Relaxed crystal structures

Mn13Ge2 (C2/m), relaxed in r2SCAN:
{"group": "C2/m", "cell": {"a": 18.901, "b": 3.964, "c": 6.043, "beta": 108.7}, "sites": [["Mn", "2a", 0, 0, 0], ["Mn", "4i", 0.2017, 0, 0.0005], ["Mn", "4i", 0.4021, 0, 0.0138], ["Mn", "4i", 0.1302, 0, 0.3292], ["Mn", "4i", 0.5375, 0, 0.3361], ["Mn", "4i", 0.7332, 0, 0.3422], ["Mn", "4i", 0.9331, 0, 0.3322], ["Ge", "4i", 0.3318, 0, 0.3302]]}

Lu3In (P63/mmc), relaxed in r2SCAN:
{"group": "P6_3/mmc", "cell": {"a": 6.685, "c": 5.451}, "sites": [["Lu", "6h", 0.8308, 0.6616, 0.25], ["In", "2c", "1/3", "2/3", 0.25]]}
